Relaxed structures: Fm-3m LiF(100) on P63/mmc AgCoO2(0001)

7 cells of LiF(100) on 8 of AgCoO2(0001), with [011] along [11-20]; the film is strained by +1.7% and +0.7% in the plane and −0.5% along its normal. The learned potential PET-MAD placed the film on the substrate, for up to three pairs of terminations. DFT then relaxed up to 6 Å on each side of the interface, with the rest of the substrate held and the rest of the film rigid, and the same atoms of each slab alone.

The interface (32 Ag, 32 Co, 63 F, 63 Li and 64 O atoms), relaxed in r2SCAN+rVV10:
254
Lattice="2.8529 0 0 0 19.7657 0 0 0 56" pbc="T T F"
Ag 1.434 0.669 6.928
Ag 1.434 5.61 6.928
Ag 1.434 10.552 6.928
Ag 1.434 15.493 6.928
O 2.853 1.622 8.611
O 2.853 6.564 8.611
O 2.853 11.505 8.611
O 2.853 16.447 8.611
O 1.427 4.153 8.653
O 1.427 9.094 8.653
O 1.427 14.036 8.653
O 1.427 18.977 8.653
Co 2.851 0.002 9.607
Co 1.425 2.477 9.553
Co 2.851 4.943 9.607
Co 1.425 7.418 9.553
Co 2.851 9.884 9.607
Co 1.425 12.36 9.553
Co 2.851 14.826 9.607
Co 1.425 17.301 9.553
O 1.425 0.843 10.531
O 2.852 3.282 10.514
O 1.425 5.784 10.531
O 2.852 8.223 10.514
O 1.425 10.726 10.531
O 2.852 13.164 10.514
O 1.425 15.667 10.531
O 2.852 18.106 10.514
Ag 1.427 0.824 12.624
Ag 0 3.294 12.624
Ag 1.427 5.765 12.624
Ag 0 8.236 12.624
Ag 1.427 10.706 12.624
Ag 0 13.177 12.624
Ag 1.427 15.648 12.624
Ag 0 18.119 12.624
O 1.427 0.824 14.725
O 0 3.294 14.725
O 1.427 5.765 14.725
O 0 8.236 14.725
O 1.427 10.706 14.725
O 0 13.177 14.725
O 1.427 15.648 14.725
O 0 18.119 14.725
Co 0 0 15.684
Co 1.427 2.471 15.684
Co 0 4.941 15.684
Co 1.427 7.412 15.684
Co 0 9.883 15.684
Co 1.427 12.354 15.684
Co 0 14.824 15.684
Co 1.427 17.295 15.684
O 0 1.647 16.643
O 1.427 4.118 16.643
O 0 6.589 16.643
O 1.427 9.059 16.643
O 0 11.53 16.643
O 1.427 14.001 16.643
O 0 16.471 16.643
O 1.427 18.942 16.643
Ag 0 1.647 18.745
Ag 1.427 4.118 18.745
Ag 0 6.589 18.745
Ag 1.427 9.059 18.745
Ag 0 11.53 18.745
Ag 1.427 14.001 18.745
Ag 0 16.471 18.745
Ag 1.427 18.942 18.745
O 0 1.647 20.846
O 1.427 4.118 20.846
O 0 6.589 20.846
O 1.427 9.059 20.846
O 0 11.53 20.846
O 1.427 14.001 20.846
O 0 16.471 20.846
O 1.427 18.942 20.846
Co 0 0 21.805
Co 1.427 2.471 21.805
Co 0 4.941 21.805
Co 1.427 7.412 21.805
Co 0 9.883 21.805
Co 1.427 12.354 21.805
Co 0 14.824 21.805
Co 1.427 17.295 21.805
O 1.427 0.824 22.764
O 0 3.294 22.764
O 1.427 5.765 22.764
O 0 8.236 22.764
O 1.427 10.706 22.764
O 0 13.177 22.764
O 1.427 15.648 22.764
O 0 18.119 22.764
Ag 1.427 0.824 24.866
Ag 0 3.294 24.866
Ag 1.427 5.765 24.866
Ag 0 8.236 24.866
Ag 1.427 10.706 24.866
Ag 0 13.177 24.866
Ag 1.427 15.648 24.866
Ag 0 18.119 24.866
O 2.852 3.266 26.936
O 1.424 5.775 26.948
O 1.426 0.79 26.996
O 2.85 8.229 26.983
O 1.425 10.69 26.961
O 2.852 13.185 26.964
O 1.425 15.628 26.982
O 0 18.125 26.975
Co 1.425 2.442 27.904
Co 2.851 4.935 27.867
Co 1.424 7.428 27.946
Co 2.851 9.856 27.948
Co 1.425 12.362 27.903
Co 1.427 17.276 27.915
Co 2.851 14.799 27.977
Co 0 19.753 27.976
O 1.425 4.102 28.801
O 2.852 11.538 28.838
O 2.852 1.685 28.901
O 2.849 6.55 28.88
O 1.424 9.051 28.872
O 1.424 13.957 28.89
O 2.852 16.484 28.88
O 1.427 18.895 28.924
Ag 1.403 5.723 30.644
Ag 0.057 17.9 30.646
Ag 0.001 3.215 30.665
Ag 0.088 11.99 30.85
F 0.124 12.048 33.135
F 0.116 14.853 33.244
Li 1.54 16.246 33.218
F 0.11 17.677 33.173
F 0.112 0.712 33.281
Li 1.538 2.122 33.329
Li 1.555 4.913 33.336
F 0.129 6.371 33.324
Li 1.555 7.743 33.276
F 0.123 9.192 33.27
Li 1.548 10.489 33.266
Li 1.544 13.523 33.271
Li 1.537 19.141 33.281
F 0.118 3.503 33.38
Li 0.123 9.164 35.235
F 1.548 10.631 35.21
Li 0.12 12.012 35.236
F 1.545 13.42 35.208
Li 0.117 14.859 35.22
F 1.542 16.256 35.211
Li 0.114 17.665 35.223
F 1.541 19.048 35.236
Li 0.115 0.72 35.254
F 1.543 2.098 35.296
Li 0.119 3.529 35.291
F 1.549 4.949 35.295
Li 0.124 6.356 35.257
F 1.55 7.793 35.268
F 0.117 0.693 37.233
Li 1.544 2.118 37.237
F 0.119 3.531 37.246
Li 1.547 4.951 37.236
F 0.121 6.372 37.237
Li 1.547 7.771 37.224
F 0.121 9.206 37.217
Li 1.546 10.595 37.215
F 0.119 12.019 37.207
Li 1.545 13.425 37.213
F 0.118 14.833 37.202
Li 1.544 16.252 37.213
F 0.117 17.645 37.213
Li 1.543 19.066 37.222
Li 0.119 0.714 39.198
F 1.545 2.126 39.198
Li 0.119 3.538 39.198
F 1.545 4.95 39.198
Li 0.119 6.361 39.198
F 1.545 7.773 39.198
Li 0.119 9.185 39.198
F 1.545 10.597 39.198
Li 0.119 12.009 39.198
F 1.545 13.421 39.198
Li 0.119 14.832 39.198
F 1.545 16.244 39.198
Li 0.119 17.656 39.198
F 1.545 19.068 39.198
F 0.119 0.714 41.17
Li 1.545 2.126 41.17
F 0.119 3.538 41.17
Li 1.545 4.95 41.17
F 0.119 6.361 41.17
Li 1.545 7.773 41.17
F 0.119 9.185 41.17
Li 1.545 10.597 41.17
F 0.119 12.009 41.17
Li 1.545 13.421 41.17
F 0.119 14.832 41.17
Li 1.545 16.244 41.17
F 0.119 17.656 41.17
Li 1.545 19.068 41.17
Li 0.119 0.714 43.143
F 1.545 2.126 43.143
Li 0.119 3.538 43.143
F 1.545 4.95 43.143
Li 0.119 6.361 43.143
F 1.545 7.773 43.143
Li 0.119 9.185 43.143
F 1.545 10.597 43.143
Li 0.119 12.009 43.143
F 1.545 13.421 43.143
Li 0.119 14.832 43.143
F 1.545 16.244 43.143
Li 0.119 17.656 43.143
F 1.545 19.068 43.143
F 0.119 0.714 45.115
Li 1.545 2.126 45.115
F 0.119 3.538 45.115
Li 1.545 4.95 45.115
F 0.119 6.361 45.115
Li 1.545 7.773 45.115
F 0.119 9.185 45.115
Li 1.545 10.597 45.115
F 0.119 12.009 45.115
Li 1.545 13.421 45.115
F 0.119 14.832 45.115
Li 1.545 16.244 45.115
F 0.119 17.656 45.115
Li 1.545 19.068 45.115
Li 0.123 0.716 47.101
F 1.547 2.125 47.089
Li 0.123 3.54 47.101
F 1.547 4.949 47.089
Li 0.123 6.364 47.101
F 1.547 7.772 47.089
Li 0.123 9.187 47.101
F 1.547 10.596 47.089
Li 0.123 12.011 47.101
F 1.547 13.42 47.089
Li 0.123 14.835 47.101
F 1.547 16.244 47.089
Li 0.123 17.658 47.101
F 1.547 19.067 47.089
Li 1.546 2.124 49.022
Li 1.546 4.948 49.022
Li 1.546 7.771 49.022
Li 1.546 10.595 49.022
Li 1.546 13.419 49.022
Li 1.546 16.242 49.022
Li 1.546 19.066 49.022
F 0.123 0.714 49.103
F 0.123 3.537 49.103
F 0.123 6.361 49.103
F 0.123 9.184 49.103
F 0.123 12.008 49.103
F 0.123 14.832 49.103
F 0.123 17.655 49.103

The strained slab of Fm-3m LiF(100) alone (63 F and 63 Li atoms), relaxed in r2SCAN+rVV10:
126
Lattice="2.8529 0 0 0 19.7657 0 0 0 30.24" pbc="T T F"
F 0.121 0.699 7.202
F 0.123 3.522 7.202
F 0.123 6.346 7.202
F 0.124 9.17 7.202
F 0.124 11.993 7.201
F 0.124 14.817 7.201
F 0.123 17.641 7.202
Li 1.546 2.109 7.261
Li 1.547 4.934 7.261
Li 1.548 7.757 7.261
Li 1.55 10.581 7.26
Li 1.549 13.405 7.26
Li 1.548 16.229 7.26
Li 1.548 19.052 7.261
Li 0.119 0.699 9.189
F 1.548 2.111 9.201
Li 0.123 3.523 9.188
F 1.55 4.934 9.201
Li 0.12 6.346 9.189
F 1.55 7.758 9.201
Li 0.122 9.17 9.188
F 1.551 10.582 9.2
Li 0.123 11.993 9.188
F 1.55 13.405 9.2
Li 0.122 14.817 9.188
F 1.55 16.229 9.2
Li 0.122 17.64 9.189
F 1.549 19.052 9.201
F 0.122 0.699 11.173
Li 1.546 2.11 11.174
F 0.123 3.523 11.173
Li 1.55 4.933 11.175
F 0.123 6.347 11.173
Li 1.544 7.758 11.174
F 0.123 9.171 11.173
Li 1.548 10.581 11.174
F 0.123 11.994 11.173
Li 1.548 13.405 11.174
F 0.123 14.818 11.173
Li 1.546 16.228 11.174
F 0.123 17.641 11.173
Li 1.549 19.052 11.174
Li 0.122 0.7 13.149
F 1.548 2.112 13.149
Li 0.122 3.523 13.149
F 1.548 4.935 13.149
Li 0.122 6.347 13.149
F 1.548 7.759 13.149
Li 0.122 9.171 13.149
F 1.548 10.583 13.149
Li 0.122 11.994 13.149
F 1.548 13.406 13.149
Li 0.122 14.818 13.149
F 1.548 16.23 13.149
Li 0.122 17.642 13.149
F 1.548 19.054 13.149
F 0.122 0.7 15.121
Li 1.548 2.112 15.121
F 0.122 3.523 15.121
Li 1.548 4.935 15.121
F 0.122 6.347 15.121
Li 1.548 7.759 15.121
F 0.122 9.171 15.121
Li 1.548 10.583 15.121
F 0.122 11.994 15.121
Li 1.548 13.406 15.121
F 0.122 14.818 15.121
Li 1.548 16.23 15.121
F 0.122 17.642 15.121
Li 1.548 19.054 15.121
Li 0.122 0.7 17.094
F 1.548 2.112 17.094
Li 0.122 3.523 17.094
F 1.548 4.935 17.094
Li 0.122 6.347 17.094
F 1.548 7.759 17.094
Li 0.122 9.171 17.094
F 1.548 10.583 17.094
Li 0.122 11.994 17.094
F 1.548 13.406 17.094
Li 0.122 14.818 17.094
F 1.548 16.23 17.094
Li 0.122 17.642 17.094
F 1.548 19.054 17.094
F 0.122 0.7 19.066
Li 1.548 2.112 19.066
F 0.122 3.523 19.066
Li 1.548 4.935 19.066
F 0.122 6.347 19.066
Li 1.548 7.759 19.066
F 0.122 9.171 19.066
Li 1.548 10.583 19.066
F 0.122 11.994 19.066
Li 1.548 13.406 19.066
F 0.122 14.818 19.066
Li 1.548 16.23 19.066
F 0.122 17.642 19.066
Li 1.548 19.054 19.066
F 1.551 2.111 21.04
F 1.551 4.934 21.04
F 1.551 7.758 21.04
F 1.551 10.582 21.04
F 1.551 13.406 21.04
F 1.551 16.229 21.04
F 1.551 19.053 21.04
Li 0.127 0.702 21.052
Li 0.127 3.526 21.052
Li 0.127 6.349 21.052
Li 0.127 9.173 21.052
Li 0.127 11.997 21.052
Li 0.127 14.82 21.052
Li 0.127 17.644 21.052
Li 1.55 2.11 22.973
Li 1.55 4.933 22.973
Li 1.55 7.757 22.973
Li 1.55 10.581 22.973
Li 1.55 13.404 22.973
Li 1.55 16.228 22.973
Li 1.55 19.052 22.973
F 0.127 0.699 23.054
F 0.127 3.523 23.054
F 0.127 6.347 23.054
F 0.127 9.17 23.054
F 0.127 11.994 23.054
F 0.127 14.818 23.054
F 0.127 17.641 23.054
